Relaxed surfaces of Pr2Co2Si2Cl (P-4m2)

Miller indices refer to the conventional cell with roughly a = 4.0 Å, c = 9.3 Å. A slab's termination, or an adsorbate's site, needn't be the most stable one. Unless it was free, the lattice is the bulk crystal's, which may come from another functional.

A (001) slab (2 Cl, 4 Co, 4 Pr and 4 Si atoms), relaxed in r2SCAN with the first 6 atoms held:
14
Lattice="3.8801 0 0 0 3.8801 0 0 0 32.4432" pbc="T T F"
Co 0 0 12.59
Co 1.94 1.94 12.59
Si 0 1.94 13.758
Pr 1.94 0 15.044
Cl 0 0 17.399
Pr 0 1.94 19.754
Cl 0 0 7.986
Pr 0 1.94 9.976
Si 1.94 0 11.449
Si 1.94 0 21.036
Co 0 0 22.239
Co 1.94 1.94 22.228
Si 0 1.94 23.402
Pr 1.94 0 24.597

A (102) slab (4 Cl, 8 Co, 8 Pr and 8 Si atoms), relaxed in r2SCAN with the first 7 atoms held:
28
Lattice="3.8801 0 0 0 12.3592 0 0 0 27.5971" pbc="T T F"
Co 0 2.614 13.044
Cl 0 8.794 13.044
Pr 0 5.743 13.075
Si 0 0.487 13.82
Si 1.94 3.524 13.777
Pr 1.94 10.627 14.522
Co 1.94 1.396 14.554
Si 0 6.005 7.865
Pr 1.94 3.677 8.504
Co 1.94 6.461 8.754
Pr 0 8.206 9.975
Cl 0 11.169 10.049
Co 0 5.157 10.123
Si 0 2.969 10.763
Si 1.94 6.024 10.898
Pr 1.94 0.711 11.435
Co 1.94 3.848 11.552
Co 0 0.183 16.05
Pr 0 3.332 16.189
Cl 0 6.37 16.407
Si 0 10.403 16.742
Si 1.94 1.039 16.782
Co 1.94 11.276 17.519
Pr 1.94 8.323 17.894
Co 0 10.137 18.924
Pr 0 0.714 19.112
Cl 0 3.537 19.081
Si 1.94 10.671 19.798

A (001) slab (4 Cl, 8 Co, 8 Pr and 8 Si atoms), relaxed in r2SCAN:
28
Lattice="5.4873 0 0 0 5.4873 0 0 0 34.7984" pbc="T T F"
Cl 0 0 7.949
Pr 1.325 1.325 10.137
Pr 4.162 4.162 10.137
Si 4.088 1.399 11.418
Si 1.399 4.088 11.418
Co 0 0 12.554
Co 2.744 0 12.588
Co 0 2.744 12.588
Co 2.744 2.744 12.616
Si 1.364 1.364 13.757
Si 4.123 4.123 13.757
Pr 4.115 1.372 15.044
Pr 1.372 4.115 15.044
Cl 0 0 17.398
Cl 2.744 2.744 17.4
Pr 1.372 1.372 19.755
Pr 4.115 4.115 19.755
Si 4.108 1.379 21.041
Si 1.379 4.108 21.041
Co 0 0 22.182
Co 2.744 0 22.21
Co 0 2.744 22.21
Co 2.744 2.744 22.245
Si 1.344 1.344 23.38
Si 4.143 4.143 23.38
Pr 4.069 1.418 24.662
Pr 1.418 4.069 24.662
Cl 2.744 2.744 26.849

A (103) slab (5 Cl, 10 Co, 10 Pr and 10 Si atoms), relaxed in r2SCAN with the first 14 atoms held:
35
Lattice="3.8801 0 0 0 15.1004 0 0 0 28.8191" pbc="T T F"
Co 0 0.146 12.388
Si 0 13.006 12.723
Pr 0 3.205 13.045
Pr 1.94 10.692 12.968
Si 1.94 0.89 13.289
Cl 0 6.2 13.624
Co 1.94 13.751 13.624
Co 0 12.255 14.86
Si 0 10.015 15.195
Pr 1.94 7.701 15.44
Pr 0 0.214 15.516
Si 1.94 13 15.761
Cl 0 3.209 16.096
Co 1.94 10.76 16.096
Si 0 4.524 7.983
Pr 1.94 2.122 8.135
Co 1.94 4.787 8.944
Co 0 3.248 10.029
Si 0 0.989 10.2
Pr 0 6.259 10.514
Pr 1.94 13.842 10.572
Si 1.94 3.952 10.963
Co 1.94 1.682 11.173
Cl 0 9.144 11.163
Co 0 9.266 17.317
Si 0 7.024 17.547
Pr 0 12.386 18.121
Pr 1.94 4.736 18.182
Si 1.94 9.951 18.207
Cl 0 0.142 18.376
Co 1.94 7.714 18.489
Co 0 6.274 19.604
Pr 0 9.113 20.423
Si 1.94 6.602 20.568
Cl 0 11.855 20.947

A (113) slab (10 Cl, 20 Co, 20 Pr and 20 Si atoms), relaxed in r2SCAN with the first 24 atoms held:
70
Lattice="5.4873 0 0 0 25.32 0 0 0 25.9831" pbc="T T F"
Si 4.115 5.529 11.189
Si 1.372 18.189 11.189
Pr 1.372 10.066 11.46
Pr 4.115 22.726 11.46
Cl 0 0.087 11.949
Cl 2.744 12.747 11.949
Pr 4.115 2.768 12.438
Pr 1.372 15.428 12.438
Si 1.372 7.305 12.709
Si 4.115 19.965 12.709
Co 0 5.525 12.992
Co 2.744 5.525 12.992
Co 0 18.185 12.992
Co 2.744 18.185 12.992
Si 1.372 3.745 13.274
Si 4.115 16.405 13.274
Pr 4.115 8.282 13.545
Pr 1.372 20.942 13.545
Cl 0 10.963 14.034
Cl 2.744 23.623 14.034
Pr 1.372 0.984 14.523
Pr 4.115 13.644 14.523
Si 4.115 5.521 14.794
Si 1.372 18.181 14.794
Cl 0.098 4.292 7.645
Pr 4.182 6.694 8.3
Pr 1.372 19.573 8.315
Si 4.116 23.596 8.427
Si 1.37 10.936 8.453
Co 0.087 9.215 8.938
Co 2.679 9.238 8.948
Co 2.847 21.874 8.978
Co 5.379 21.865 8.977
Si 1.406 7.465 9.202
Si 4.113 20.036 9.178
Pr 4.097 11.857 9.322
Pr 1.348 24.532 9.253
Cl 5.171 14.563 9.854
Cl 2.535 1.829 9.987
Pr 1.363 4.554 10.249
Pr 4.149 17.275 10.355
Si 4.132 9.112 10.628
Si 1.374 21.798 10.641
Co 5.481 7.299 10.934
Co 2.769 7.31 10.95
Co 0.013 19.982 10.956
Co 2.725 19.981 10.952
Co 2.769 3.74 15.033
Co 5.481 3.751 15.049
Co 0.013 16.388 15.027
Co 2.725 16.389 15.031
Si 1.374 14.572 15.342
Si 4.132 1.937 15.355
Pr 4.149 19.095 15.628
Pr 1.363 6.496 15.734
Cl 2.535 9.221 15.996
Cl 5.171 21.807 16.129
Pr 1.348 11.838 16.73
Pr 4.097 24.513 16.661
Si 1.406 3.585 16.781
Si 4.113 16.334 16.805
Co 0.087 1.835 17.045
Co 2.679 1.812 17.035
Co 2.847 14.496 17.006
Co 5.379 14.505 17.006
Si 1.37 0.114 17.53
Si 4.116 12.774 17.556
Pr 4.182 4.356 17.683
Pr 1.372 16.797 17.668
Cl 0.098 6.758 18.338

A (113) slab (5 Cl, 10 Co, 10 Pr and 10 Si atoms), relaxed in r2SCAN with the first 13 atoms held:
35
Lattice="5.4873 0 0 2.7436 12.66 0 0 0 25.4943" pbc="T T F"
Co 2.744 7.309 10.907
Co 5.487 7.309 10.907
Si 4.115 5.529 11.189
Pr 6.859 10.066 11.46
Cl 5.487 0.087 11.949
Pr 4.115 2.768 12.438
Si 6.859 7.305 12.709
Co 2.744 5.525 12.992
Co 5.487 5.525 12.992
Si 1.372 3.745 13.274
Pr 4.115 8.282 13.545
Cl 5.487 10.963 14.034
Pr 1.372 0.984 14.523
Cl 5.522 4.241 7.671
Pr 4.175 6.686 8.286
Si 6.846 10.942 8.464
Co 2.675 9.248 8.939
Co 5.558 9.227 8.931
Si 6.88 7.473 9.157
Pr 4.089 11.889 9.305
Cl 2.534 1.845 9.998
Pr 1.359 4.572 10.245
Si 4.123 9.115 10.623
Si 4.13 5.533 14.829
Co 2.76 3.738 15.032
Co 5.476 3.739 15.038
Si 4.121 1.928 15.344
Pr 1.416 6.453 15.631
Cl 2.441 9.162 16.145
Pr 6.84 11.868 16.712
Si 1.377 3.691 16.813
Co 5.599 1.847 17.006
Co 2.639 1.855 17.007
Si 1.379 0.118 17.556
Pr 4.123 4.139 17.683
